Relaxed structures from a DFT study of these cases:
- the reaction Mo(CO)6 → Mo(CO)5* + CO on amorphous SiO2 with 4.1 OH per nm²
- Mo(CO)6 adsorbed on amorphous SiO2 with 4.1 OH per nm²

They can include metastable forms and reference structures, such as a clean host or a free molecule. Learned potentials proposed many of the starting structures, and made any amorphous part.

A slab (C6H12MoO66Si29), relaxed in r2SCAN+rVV10 with the first 34 atoms held:
114
Lattice="12.0481 0 0 -0.1842 12.0409 0 0 0 32.5" pbc="T T F"
H 6.495 8.504 6
H 1.397 2.37 6.221
H 5.891 4.253 6.189
H 11.44 11.547 6.236
O 0.269 11.59 6.618
O 0.771 2.226 6.933
O 8.161 3.645 7.092
H 10.634 4.226 7.212
Si 6.606 3.958 7.436
Si 6.571 8.685 7.449
Si 0.771 0.764 7.654
O 7.192 10.182 7.744
H 2.94 4.14 7.884
Si 9.444 3.98 8.027
O 5.941 2.668 8.148
O 7.549 7.546 8.092
O 5.076 8.57 8.086
O 2.237 0.405 8.21
O 6.488 5.182 8.481
O 9.145 0.083 8.704
O 11.695 0.874 8.784
O 9.067 5.368 8.81
O 3.884 10.753 8.875
O 9.703 2.679 8.951
Si 7.654 6.183 8.968
Si 7.948 10.878 9
Si 3.326 0.06 9.346
Si 10.2 1.178 9.301
Si 4.285 9.267 9.312
O 8.806 9.659 9.647
O 2.968 8.441 9.835
O 6.863 11.426 10.101
O 5.329 9.28 10.562
O 2.308 11.819 10.685
Si 3.019 4.298 9.332
O 3.009 5.894 9.466
O 4.469 1.166 9.661
Si 5.368 2.515 9.672
O 4.39 3.751 9.987
O 1.815 3.601 10.168
O 7.314 6.421 10.533
Si 2.853 7.023 10.579
O 6.528 2.617 10.818
O 10.358 1.093 10.901
Si 9.203 9.467 11.211
O 1.414 6.79 11.298
O 11.731 3.284 11.547
O 10.693 9.985 11.482
O 4.136 7.033 11.583
Si 1.298 3.316 11.678
O 9.002 7.953 11.709
Si 7.114 11.484 11.705
O 9.048 3.18 11.759
Si 10.457 2.365 11.909
Si 4.962 8.406 11.914
O 7.972 0.855 12.038
Si 7.62 2.429 12.007
Si 7.652 7.084 11.96
Si 2.013 0.284 12.142
O 8.188 10.356 12.1
O 1.946 1.919 12.227
O 0.34 11.777 12.373
O 6.409 8.001 12.492
O 1.681 4.573 12.669
O 5.874 11.308 12.727
Si 1.173 6.126 12.763
Si 11.435 10.559 12.797
O 3.967 9.26 12.853
O 7.933 6.042 13.157
O 0.242 9.297 13.335
O 2.778 11.639 13.266
O 10.729 1.831 13.4
O 11.703 6.153 13.356
O 7.177 2.749 13.53
O 1.961 7.161 13.752
O 4.878 4.7 13.92
O 10.362 11.199 13.854
Si 3.371 10.288 13.956
Si 1.169 8.462 14.377
Si 5.967 11.261 14.379
Si 10.353 0.671 14.464
H 8.028 10.389 14.559
Si 8.222 6.447 14.716
O 9.668 7.213 14.746
O 8.807 0.939 14.845
Si 11.165 6.638 14.834
O 6.276 0.714 14.938
Si 7.437 1.832 14.873
O 2.273 9.521 14.873
O 7.128 10.228 14.866
O 4.576 10.685 14.938
C 4.529 4.531 14.992
H 6.978 8.283 15.156
O 7.061 7.34 15.369
O 0.119 7.787 15.419
O 8.37 5.087 15.6
O 11.347 0.75 15.732
O 1.03 3.31 15.786
H 11.753 4.674 15.812
O 11.074 5.358 15.842
H 9.283 4.96 15.918
H 11.742 1.595 15.957
H 7.613 3.684 16.039
O 7.321 2.757 16.174
C 2.052 3.691 16.183
Mo 3.799 4.326 16.919
C 3.22 6.29 16.856
O 2.899 7.385 16.866
C 4.389 2.351 17.138
O 4.647 1.262 17.341
C 5.628 4.927 17.731
O 6.61 5.242 18.206
C 3.003 4.224 18.804
O 2.535 4.18 19.844

A slab (C6H12MoO66Si29), relaxed in r2SCAN+rVV10 with the first 34 atoms held:
114
Lattice="12.0481 0 0 -0.1842 12.0409 0 0 0 32.5" pbc="T T F"
H 6.495 8.504 6
H 1.397 2.37 6.221
H 5.891 4.253 6.189
H 11.44 11.547 6.236
O 0.269 11.59 6.618
O 0.771 2.226 6.933
O 8.161 3.645 7.092
H 10.634 4.226 7.212
Si 6.606 3.958 7.436
Si 6.571 8.685 7.449
Si 0.771 0.764 7.654
O 7.192 10.182 7.744
H 2.94 4.14 7.884
Si 9.444 3.98 8.027
O 5.941 2.668 8.148
O 7.549 7.546 8.092
O 5.076 8.57 8.086
O 2.237 0.405 8.21
O 6.488 5.182 8.481
O 9.145 0.083 8.704
O 11.695 0.874 8.784
O 9.067 5.368 8.81
O 3.884 10.753 8.875
O 9.703 2.679 8.951
Si 7.654 6.183 8.968
Si 7.948 10.878 9
Si 3.326 0.06 9.346
Si 10.2 1.178 9.301
Si 4.285 9.267 9.312
O 8.806 9.659 9.647
O 2.968 8.441 9.835
O 6.863 11.426 10.101
O 5.329 9.28 10.562
O 2.308 11.819 10.685
Si 3.019 4.298 9.333
O 3.007 5.894 9.467
O 4.47 1.166 9.661
Si 5.368 2.515 9.672
O 4.39 3.751 9.987
O 1.815 3.599 10.168
O 7.314 6.421 10.533
Si 2.852 7.023 10.579
O 6.528 2.617 10.817
O 10.358 1.094 10.901
Si 9.203 9.467 11.211
O 1.413 6.792 11.299
O 11.732 3.284 11.55
O 10.694 9.984 11.48
O 4.136 7.033 11.582
Si 1.298 3.315 11.678
O 9.003 7.953 11.709
Si 7.115 11.483 11.704
O 9.048 3.179 11.762
Si 10.457 2.364 11.91
Si 4.962 8.406 11.914
O 7.973 0.855 12.037
Si 7.62 2.429 12.008
Si 7.652 7.083 11.96
Si 2.013 0.284 12.142
O 8.189 10.356 12.1
O 1.946 1.918 12.227
O 0.341 11.776 12.374
O 6.409 8.001 12.492
O 1.684 4.574 12.667
O 5.874 11.307 12.726
Si 1.174 6.126 12.763
Si 11.435 10.557 12.796
O 3.967 9.26 12.852
O 7.935 6.042 13.157
O 0.242 9.295 13.334
O 2.779 11.639 13.266
O 10.731 1.829 13.401
O 11.704 6.151 13.357
O 7.175 2.748 13.53
O 1.962 7.161 13.752
O 4.876 4.716 13.882
O 10.361 11.196 13.851
Si 3.372 10.287 13.955
Si 1.17 8.462 14.377
Si 5.968 11.258 14.378
Si 10.352 0.667 14.463
H 8.027 10.38 14.545
Si 8.223 6.445 14.716
O 9.669 7.212 14.748
O 8.806 0.938 14.843
Si 11.166 6.637 14.835
O 6.277 0.712 14.938
Si 7.436 1.831 14.873
C 4.519 4.53 14.948
O 2.273 9.522 14.874
O 7.129 10.224 14.863
O 4.577 10.684 14.937
H 6.976 8.28 15.156
O 7.06 7.337 15.369
O 0.12 7.787 15.419
O 8.371 5.085 15.6
O 11.342 0.741 15.734
O 1.009 3.286 15.718
H 11.741 4.661 15.788
O 11.077 5.357 15.843
H 9.284 4.959 15.918
H 11.734 1.586 15.962
H 7.612 3.682 16.041
C 2.029 3.671 16.117
O 7.321 2.755 16.174
C 3.198 6.269 16.833
Mo 3.771 4.303 16.867
O 2.885 7.366 16.871
C 4.352 2.324 17.085
O 4.601 1.236 17.3
C 5.596 4.887 17.702
O 6.573 5.195 18.192
C 2.965 4.182 18.746
O 2.491 4.126 19.782

A slab (C6H12MoO66Si29), relaxed in r2SCAN+rVV10 with the first 34 atoms held:
114
Lattice="12.0481 0 0 -0.1842 12.0409 0 0 0 32.5" pbc="T T F"
H 6.495 8.504 6
H 1.397 2.37 6.221
H 5.891 4.253 6.189
H 11.44 11.547 6.236
O 0.269 11.59 6.618
O 0.771 2.226 6.933
O 8.161 3.645 7.092
H 10.634 4.226 7.212
Si 6.606 3.958 7.436
Si 6.571 8.685 7.449
Si 0.771 0.764 7.654
O 7.192 10.182 7.744
H 2.94 4.14 7.884
Si 9.444 3.98 8.027
O 5.941 2.668 8.148
O 7.549 7.546 8.092
O 5.076 8.57 8.086
O 2.237 0.405 8.21
O 6.488 5.182 8.481
O 9.145 0.083 8.704
O 11.695 0.874 8.784
O 9.067 5.368 8.81
O 3.884 10.753 8.875
O 9.703 2.679 8.951
Si 7.654 6.183 8.968
Si 7.948 10.878 9
Si 3.326 0.06 9.346
Si 10.2 1.178 9.301
Si 4.285 9.267 9.312
O 8.806 9.659 9.647
O 2.968 8.441 9.835
O 6.863 11.426 10.101
O 5.329 9.28 10.562
O 2.308 11.819 10.685
Si 3.015 4.295 9.33
O 3.014 5.892 9.457
O 4.471 1.165 9.66
Si 5.367 2.515 9.671
O 4.384 3.747 9.988
O 1.807 3.596 10.157
O 7.318 6.422 10.535
Si 2.853 7.019 10.57
O 6.527 2.625 10.813
O 10.352 1.097 10.902
Si 9.198 9.473 11.214
O 1.41 6.782 11.278
O 10.687 9.988 11.495
O 11.729 3.28 11.552
O 4.136 7.028 11.576
Si 1.297 3.309 11.67
O 9 7.959 11.714
Si 7.11 11.49 11.705
O 9.042 3.183 11.773
Si 10.451 2.365 11.915
Si 4.96 8.402 11.911
O 7.965 0.863 12.032
Si 7.61 2.435 12.011
Si 7.654 7.085 11.963
Si 2.008 0.28 12.14
O 8.182 10.361 12.102
O 1.945 1.913 12.217
O 0.334 11.777 12.367
O 6.406 7.997 12.495
O 1.695 4.568 12.65
Si 1.185 6.118 12.745
O 5.867 11.321 12.726
O 3.965 9.256 12.85
Si 11.428 10.567 12.808
O 7.942 6.05 13.164
O 2.761 11.621 13.267
O 10.721 1.831 13.406
O 11.722 6.133 13.354
O 0.229 9.306 13.362
O 7.138 2.756 13.526
O 1.969 7.17 13.717
O 10.368 11.216 13.872
Si 3.366 10.277 13.955
Si 1.175 8.451 14.368
Si 5.947 11.281 14.377
Si 10.31 0.691 14.47
H 8.019 10.454 14.606
Si 8.253 6.441 14.721
O 8.747 0.918 14.803
Si 11.209 6.593 14.846
O 9.715 7.169 14.766
Si 7.394 1.845 14.875
O 2.281 9.498 14.885
O 7.114 10.255 14.874
O 4.566 10.685 14.935
O 6.229 0.729 14.953
H 7.017 8.305 15.078
O 7.14 7.391 15.381
O 0.158 7.752 15.428
O 8.356 5.08 15.603
O 11.267 0.944 15.749
O 11.127 5.311 15.85
H 11.861 4.7 15.944
H 9.24 4.936 15.978
H 7.552 3.683 16.073
O 7.326 2.74 16.192
H 11.19 0.324 16.477
O 9.487 10.604 16.83
O 5.14 8.747 17.237
C 8.807 10.122 17.619
C 6.074 8.931 17.861
O 9.005 6.466 18.232
C 8.516 7.45 18.542
Mo 7.706 9.253 19.092
C 6.927 11.09 19.601
O 6.687 0.07 19.878
C 9.27 9.561 20.376
C 6.665 8.352 20.628
O 10.142 9.731 21.094
O 6.1 7.852 21.483

A slab (C6H12MoO66Si29), relaxed in r2SCAN+rVV10 with the first 34 atoms held:
114
Lattice="12.0481 0 0 -0.1842 12.0409 0 0 0 32.5" pbc="T T F"
H 6.495 8.504 6
H 1.397 2.37 6.221
H 5.891 4.253 6.189
H 11.44 11.547 6.236
O 0.269 11.59 6.618
O 0.771 2.226 6.933
O 8.161 3.645 7.092
H 10.634 4.226 7.212
Si 6.606 3.958 7.436
Si 6.571 8.685 7.449
Si 0.771 0.764 7.654
O 7.192 10.182 7.744
H 2.94 4.14 7.884
Si 9.444 3.98 8.027
O 5.941 2.668 8.148
O 7.549 7.546 8.092
O 5.076 8.57 8.086
O 2.237 0.405 8.21
O 6.488 5.182 8.481
O 9.145 0.083 8.704
O 11.695 0.874 8.784
O 9.067 5.368 8.81
O 3.884 10.753 8.875
O 9.703 2.679 8.951
Si 7.654 6.183 8.968
Si 7.948 10.878 9
Si 3.326 0.06 9.346
Si 10.2 1.178 9.301
Si 4.285 9.267 9.312
O 8.806 9.659 9.647
O 2.968 8.441 9.835
O 6.863 11.426 10.101
O 5.329 9.28 10.562
O 2.308 11.819 10.685
Si 3.012 4.294 9.332
O 2.993 5.889 9.471
O 4.47 1.166 9.662
Si 5.366 2.517 9.671
O 4.385 3.751 9.987
O 1.809 3.584 10.159
O 7.317 6.422 10.533
Si 2.848 7.023 10.58
O 6.529 2.625 10.813
O 10.36 1.095 10.902
Si 9.202 9.471 11.212
O 1.411 6.804 11.304
O 10.69 9.995 11.485
O 11.734 3.28 11.562
O 4.137 7.029 11.577
Si 1.302 3.311 11.676
O 9.003 7.958 11.71
Si 7.111 11.486 11.704
O 9.05 3.177 11.775
Si 10.459 2.359 11.918
Si 4.962 8.401 11.912
O 7.971 0.858 12.026
Si 7.617 2.431 12.006
Si 7.655 7.084 11.961
Si 2.019 0.283 12.143
O 8.187 10.36 12.104
O 1.951 1.915 12.225
O 0.35 11.767 12.381
O 6.41 7.999 12.492
O 1.702 4.576 12.646
O 5.872 11.312 12.728
Si 1.182 6.121 12.763
Si 11.441 10.552 12.801
O 3.965 9.254 12.851
O 7.945 6.046 13.157
O 0.232 9.277 13.334
O 2.789 11.638 13.264
O 10.732 1.814 13.405
O 11.715 6.139 13.365
O 7.158 2.741 13.526
O 1.971 7.155 13.755
O 10.385 11.193 13.878
O 5.062 4.899 13.963
Si 3.371 10.283 13.953
Si 1.17 8.451 14.374
Si 5.959 11.26 14.38
Si 10.329 0.671 14.467
H 8.006 10.363 14.479
Si 8.233 6.443 14.717
O 8.769 0.899 14.807
Si 11.175 6.62 14.843
O 9.681 7.208 14.751
O 6.249 0.713 14.946
Si 7.418 1.822 14.866
O 2.26 9.526 14.865
O 7.129 10.231 14.858
O 4.574 10.671 14.94
C 4.707 4.713 15.031
H 6.983 8.279 15.152
O 7.075 7.34 15.374
O 0.131 7.774 15.426
O 1.215 3.575 15.59
O 8.375 5.082 15.598
O 11.283 0.917 15.75
H 11.734 4.643 15.802
H 9.29 4.948 15.91
O 11.071 5.344 15.85
H 7.631 3.671 16.034
C 2.198 3.925 16.08
O 7.348 2.741 16.172
H 11.231 0.316 16.495
Mo 3.932 4.494 16.933
C 3.429 6.476 16.879
O 3.152 7.584 16.886
C 4.418 2.492 17.135
O 4.615 1.387 17.321
C 5.755 4.997 17.798
O 6.745 5.258 18.295
C 3.059 4.402 18.783
O 2.548 4.371 19.804

A slab (C6H12MoO66Si29), relaxed in r2SCAN+rVV10 with the first 34 atoms held:
114
Lattice="12.0481 0 0 -0.1842 12.0409 0 0 0 32.5" pbc="T T F"
H 6.495 8.504 6
H 1.397 2.37 6.221
H 5.891 4.253 6.189
H 11.44 11.547 6.236
O 0.269 11.59 6.618
O 0.771 2.226 6.933
O 8.161 3.645 7.092
H 10.634 4.226 7.212
Si 6.606 3.958 7.436
Si 6.571 8.685 7.449
Si 0.771 0.764 7.654
O 7.192 10.182 7.744
H 2.94 4.14 7.884
Si 9.444 3.98 8.027
O 5.941 2.668 8.148
O 7.549 7.546 8.092
O 5.076 8.57 8.086
O 2.237 0.405 8.21
O 6.488 5.182 8.481
O 9.145 0.083 8.704
O 11.695 0.874 8.784
O 9.067 5.368 8.81
O 3.884 10.753 8.875
O 9.703 2.679 8.951
Si 7.654 6.183 8.968
Si 7.948 10.878 9
Si 3.326 0.06 9.346
Si 10.2 1.178 9.301
Si 4.285 9.267 9.312
O 8.806 9.659 9.647
O 2.968 8.441 9.835
O 6.863 11.426 10.101
O 5.329 9.28 10.562
O 2.308 11.819 10.685
Si 3.016 4.298 9.331
O 3.011 5.894 9.465
O 4.47 1.165 9.661
Si 5.365 2.516 9.669
O 4.386 3.75 9.987
O 1.81 3.598 10.162
O 7.315 6.421 10.533
Si 2.85 7.022 10.577
O 6.532 2.625 10.803
O 10.348 1.088 10.901
Si 9.195 9.47 11.216
O 1.408 6.789 11.289
O 11.728 3.274 11.541
O 10.682 9.989 11.507
O 4.132 7.034 11.584
Si 1.294 3.313 11.672
O 8.995 7.958 11.713
Si 7.108 11.491 11.703
O 9.049 3.178 11.764
Si 10.455 2.357 11.913
Si 4.961 8.405 11.913
O 7.954 0.864 12.046
Si 7.613 2.441 12.001
Si 7.65 7.081 11.963
Si 2.007 0.284 12.139
O 8.185 10.367 12.104
O 1.941 1.915 12.219
O 0.332 11.783 12.366
O 6.407 8.002 12.492
O 1.675 4.572 12.657
O 5.862 11.306 12.718
Si 1.168 6.123 12.755
Si 11.431 10.572 12.813
O 3.972 9.265 12.855
O 7.924 6.039 13.161
O 2.754 11.629 13.277
O 10.733 1.82 13.4
O 11.703 6.162 13.353
O 0.247 9.32 13.36
O 7.145 2.784 13.511
O 1.963 7.165 13.732
O 10.39 11.223 13.9
Si 3.369 10.282 13.959
O 4.064 2.766 14.377
Si 1.176 8.454 14.373
Si 5.96 11.274 14.367
Si 10.322 0.702 14.491
H 8.018 10.399 14.531
Si 8.23 6.446 14.719
O 9.682 7.2 14.722
O 8.771 0.987 14.823
Si 11.177 6.628 14.841
O 6.254 0.733 14.913
Si 7.4 1.871 14.854
O 2.293 9.493 14.889
O 7.125 10.253 14.864
O 4.568 10.706 14.941
H 7.006 8.303 15.148
O 7.091 7.364 15.371
O 0.14 7.776 15.427
C 3.939 2.547 15.489
O 8.371 5.089 15.608
O 11.179 0.914 15.838
O 11.075 5.358 15.847
H 9.279 4.945 15.929
H 11.876 0.297 16.074
H 7.543 3.706 16.06
O 7.242 2.778 16.162
H 11.839 5.004 16.315
O 1.501 11.857 16.712
C 2.377 0.684 17.011
O 1.198 4.282 17.314
C 2.066 3.529 17.377
Mo 3.6 2.226 17.499
C 5.186 0.89 17.7
O 6.031 0.148 17.87
C 4.911 3.777 17.928
O 5.628 4.63 18.154
C 3.187 1.972 19.494
O 2.932 1.84 20.598

A slab (C6H12MoO66Si29), relaxed in r2SCAN+rVV10 with the first 34 atoms held:
114
Lattice="12.0481 0 0 -0.1842 12.0409 0 0 0 32.5" pbc="T T F"
H 6.495 8.504 6
H 1.397 2.37 6.221
H 5.891 4.253 6.189
H 11.44 11.547 6.236
O 0.269 11.59 6.618
O 0.771 2.226 6.933
O 8.161 3.645 7.092
H 10.634 4.226 7.212
Si 6.606 3.958 7.436
Si 6.571 8.685 7.449
Si 0.771 0.764 7.654
O 7.192 10.182 7.744
H 2.94 4.14 7.884
Si 9.444 3.98 8.027
O 5.941 2.668 8.148
O 7.549 7.546 8.092
O 5.076 8.57 8.086
O 2.237 0.405 8.21
O 6.488 5.182 8.481
O 9.145 0.083 8.704
O 11.695 0.874 8.784
O 9.067 5.368 8.81
O 3.884 10.753 8.875
O 9.703 2.679 8.951
Si 7.654 6.183 8.968
Si 7.948 10.878 9
Si 3.326 0.06 9.346
Si 10.2 1.178 9.301
Si 4.285 9.267 9.312
O 8.806 9.659 9.647
O 2.968 8.441 9.835
O 6.863 11.426 10.101
O 5.329 9.28 10.562
O 2.308 11.819 10.685
Si 3.012 4.293 9.332
O 2.993 5.889 9.47
O 4.471 1.166 9.662
Si 5.367 2.517 9.671
O 4.386 3.75 9.986
O 1.809 3.583 10.159
O 7.316 6.422 10.533
Si 2.848 7.023 10.579
O 6.529 2.624 10.814
O 10.359 1.094 10.902
Si 9.201 9.469 11.212
O 1.41 6.804 11.301
O 10.689 9.991 11.484
O 11.734 3.278 11.563
O 4.136 7.03 11.576
Si 1.302 3.31 11.676
O 9.001 7.957 11.711
Si 7.111 11.485 11.704
O 9.05 3.176 11.776
Si 10.459 2.357 11.919
Si 4.961 8.401 11.912
O 7.969 0.856 12.029
Si 7.617 2.43 12.007
Si 7.653 7.082 11.961
Si 2.017 0.282 12.143
O 8.187 10.359 12.104
O 1.952 1.915 12.226
O 0.347 11.769 12.378
O 6.408 7.999 12.493
O 1.702 4.576 12.645
O 5.87 11.309 12.726
Si 1.18 6.121 12.76
Si 11.44 10.552 12.799
O 3.963 9.253 12.851
O 7.942 6.042 13.156
O 0.235 9.281 13.333
O 2.784 11.635 13.265
O 10.731 1.812 13.407
O 11.713 6.138 13.359
O 7.158 2.741 13.527
O 1.968 7.154 13.753
O 5.058 4.87 13.931
O 10.382 11.191 13.875
Si 3.368 10.281 13.954
Si 1.169 8.45 14.374
Si 5.957 11.257 14.378
Si 10.328 0.668 14.467
H 8.001 10.351 14.464
Si 8.231 6.437 14.717
O 8.77 0.901 14.811
Si 11.172 6.617 14.838
O 9.678 7.203 14.75
O 6.248 0.711 14.944
Si 7.416 1.821 14.867
O 2.26 9.522 14.869
O 7.128 10.229 14.856
O 4.572 10.67 14.94
C 4.672 4.669 14.985
H 6.978 8.271 15.155
O 7.073 7.332 15.376
O 0.125 7.774 15.422
O 1.165 3.5 15.5
O 8.376 5.075 15.596
O 11.285 0.906 15.749
H 11.719 4.62 15.762
O 11.077 5.337 15.842
H 9.291 4.943 15.909
H 7.625 3.667 16.041
C 2.148 3.841 15.999
O 7.339 2.738 16.174
H 11.24 0.296 16.487
C 3.33 6.395 16.839
Mo 3.867 4.423 16.873
O 3.034 7.498 16.872
C 4.391 2.432 17.1
O 4.612 1.339 17.325
C 5.67 4.958 17.76
O 6.65 5.237 18.265
C 2.979 4.296 18.712
O 2.465 4.237 19.731

A slab (H12O60Si29), relaxed in r2SCAN+rVV10 with the first 34 atoms held:
101
Lattice="12.0481 0 0 -0.1842 12.0409 0 0 0 32.5" pbc="T T F"
H 6.495 8.504 6
H 1.397 2.37 6.221
H 5.891 4.253 6.189
H 11.44 11.547 6.236
O 0.269 11.59 6.618
O 0.771 2.226 6.933
O 8.161 3.645 7.092
H 10.634 4.226 7.212
Si 6.606 3.958 7.436
Si 6.571 8.685 7.449
Si 0.771 0.764 7.654
O 7.192 10.182 7.744
H 2.94 4.14 7.884
Si 9.444 3.98 8.027
O 5.941 2.668 8.148
O 7.549 7.546 8.092
O 5.076 8.57 8.086
O 2.237 0.405 8.21
O 6.488 5.182 8.481
O 9.145 0.083 8.704
O 11.695 0.874 8.784
O 9.067 5.368 8.81
O 3.884 10.753 8.875
O 9.703 2.679 8.951
Si 7.654 6.183 8.968
Si 7.948 10.878 9
Si 3.326 0.06 9.346
Si 10.2 1.178 9.301
Si 4.285 9.267 9.312
O 8.806 9.659 9.647
O 2.968 8.441 9.835
O 6.863 11.426 10.101
O 5.329 9.28 10.562
O 2.308 11.819 10.685
Si 3.019 4.296 9.328
O 3.022 5.893 9.45
O 4.471 1.164 9.66
Si 5.367 2.514 9.669
O 4.386 3.746 9.989
O 1.809 3.6 10.158
O 7.322 6.42 10.536
Si 2.856 7.017 10.566
O 6.532 2.623 10.806
O 10.35 1.095 10.903
Si 9.196 9.474 11.216
O 1.409 6.775 11.266
O 11.73 3.277 11.546
O 10.681 9.998 11.504
O 4.136 7.025 11.574
Si 1.298 3.309 11.669
O 9 7.962 11.717
Si 7.104 11.492 11.704
O 9.043 3.18 11.779
Si 10.453 2.364 11.914
Si 4.96 8.4 11.91
O 7.961 0.862 12.039
Si 7.607 2.436 12.01
Si 7.655 7.083 11.966
Si 2.012 0.279 12.143
O 8.178 10.363 12.104
O 1.948 1.914 12.217
O 0.336 11.78 12.377
O 6.406 7.997 12.491
O 1.688 4.569 12.652
Si 1.178 6.12 12.735
O 5.859 11.318 12.72
O 3.962 9.252 12.846
Si 11.421 10.578 12.819
O 7.942 6.05 13.169
O 11.712 6.14 13.337
O 2.767 11.62 13.268
O 10.732 1.832 13.405
O 0.213 9.315 13.378
O 7.123 2.766 13.518
O 1.961 7.176 13.703
O 10.359 11.232 13.882
Si 3.37 10.272 13.956
Si 1.169 8.451 14.368
H 8.003 10.393 14.429
Si 5.95 11.277 14.372
Si 10.295 0.709 14.475
Si 8.239 6.451 14.73
O 8.738 0.954 14.809
Si 11.198 6.595 14.83
O 9.706 7.175 14.761
O 7.142 10.27 14.845
O 6.217 0.729 14.939
Si 7.369 1.858 14.871
O 2.281 9.494 14.882
O 4.576 10.666 14.936
H 7.024 8.323 15.14
O 7.112 7.387 15.374
O 0.157 7.739 15.424
O 8.351 5.095 15.623
O 11.238 0.959 15.767
O 11.115 5.298 15.819
H 11.843 4.677 15.883
H 9.259 4.911 15.915
H 7.523 3.698 16.075
O 7.282 2.758 16.183
H 11.03 0.509 16.587

A slab (C5H12MoO65Si29), relaxed in r2SCAN+rVV10 with the first 34 atoms held:
112
Lattice="12.0481 0 0 -0.1842 12.0409 0 0 0 32.5" pbc="T T F"
H 6.495 8.504 6
H 1.397 2.37 6.221
H 5.891 4.253 6.189
H 11.44 11.547 6.236
O 0.269 11.59 6.618
O 0.771 2.226 6.933
O 8.161 3.645 7.092
H 10.634 4.226 7.212
Si 6.606 3.958 7.436
Si 6.571 8.685 7.449
Si 0.771 0.764 7.654
O 7.192 10.182 7.744
H 2.94 4.14 7.884
Si 9.444 3.98 8.027
O 5.941 2.668 8.148
O 7.549 7.546 8.092
O 5.076 8.57 8.086
O 2.237 0.405 8.21
O 6.488 5.182 8.481
O 9.145 0.083 8.704
O 11.695 0.874 8.784
O 9.067 5.368 8.81
O 3.884 10.753 8.875
O 9.703 2.679 8.951
Si 7.654 6.183 8.968
Si 7.948 10.878 9
Si 3.326 0.06 9.346
Si 10.2 1.178 9.301
Si 4.285 9.267 9.312
O 8.806 9.659 9.647
O 2.968 8.441 9.835
O 6.863 11.426 10.101
O 5.329 9.28 10.562
O 2.308 11.819 10.685
Si 3.034 4.299 9.326
O 3.039 5.896 9.446
O 4.469 1.163 9.654
Si 5.365 2.509 9.666
O 4.401 3.751 9.99
O 1.825 3.599 10.146
O 7.316 6.411 10.537
Si 2.851 7.017 10.562
O 6.547 2.591 10.787
O 10.361 1.111 10.902
O 1.397 6.766 11.241
Si 9.182 9.46 11.22
O 11.711 3.351 11.483
Si 1.279 3.331 11.647
O 4.123 7.033 11.579
O 10.651 9.997 11.551
O 9.038 3.199 11.708
O 8.99 7.946 11.718
Si 7.105 11.488 11.701
Si 10.46 2.415 11.87
Si 4.954 8.402 11.916
Si 7.633 2.425 11.973
Si 7.644 7.069 11.971
Si 1.974 0.277 12.133
O 7.981 0.848 12.07
O 8.152 10.338 12.105
O 1.835 1.904 12.197
O 0.306 11.764 12.374
O 6.399 7.985 12.497
O 1.697 4.578 12.635
Si 1.17 6.13 12.722
O 5.854 11.315 12.707
O 3.975 9.273 12.856
Si 11.363 10.611 12.867
O 4.385 2.264 12.992
O 7.93 6.03 13.172
O 11.713 6.124 13.338
O 2.729 11.627 13.267
O 10.734 1.925 13.373
O 7.198 2.783 13.491
O 0.124 9.358 13.488
O 1.93 7.226 13.661
O 10.287 11.337 13.882
Si 3.355 10.29 13.955
C 4.417 2.615 14.084
Si 5.977 11.219 14.348
Si 1.141 8.466 14.39
H 7.981 10.229 14.395
Si 10.377 0.822 14.495
O 4.581 6.186 14.52
Si 8.271 6.375 14.736
O 9.724 7.107 14.776
O 7.112 10.148 14.808
O 6.411 0.651 14.924
Si 7.414 1.9 14.85
Si 11.226 6.545 14.852
O 2.277 9.5 14.88
O 4.563 10.729 14.924
O 8.896 1.257 15.02
C 4.651 5.185 15.069
H 6.993 8.186 15.2
O 0.177 7.693 15.449
O 7.162 7.27 15.463
O 8.406 4.972 15.572
O 11.462 0.861 15.687
O 11.159 5.238 15.819
O 1.441 3.644 15.942
H 9.317 4.813 15.881
H 11.84 1.7 15.959
Mo 4.518 3.353 15.972
C 2.611 3.572 15.958
H 7.388 3.757 16.022
H 11.964 4.716 15.956
O 6.908 2.891 16.053
C 4.156 1.514 16.83
O 3.842 0.525 17.304
C 4.652 4.239 17.835
O 4.666 4.758 18.85
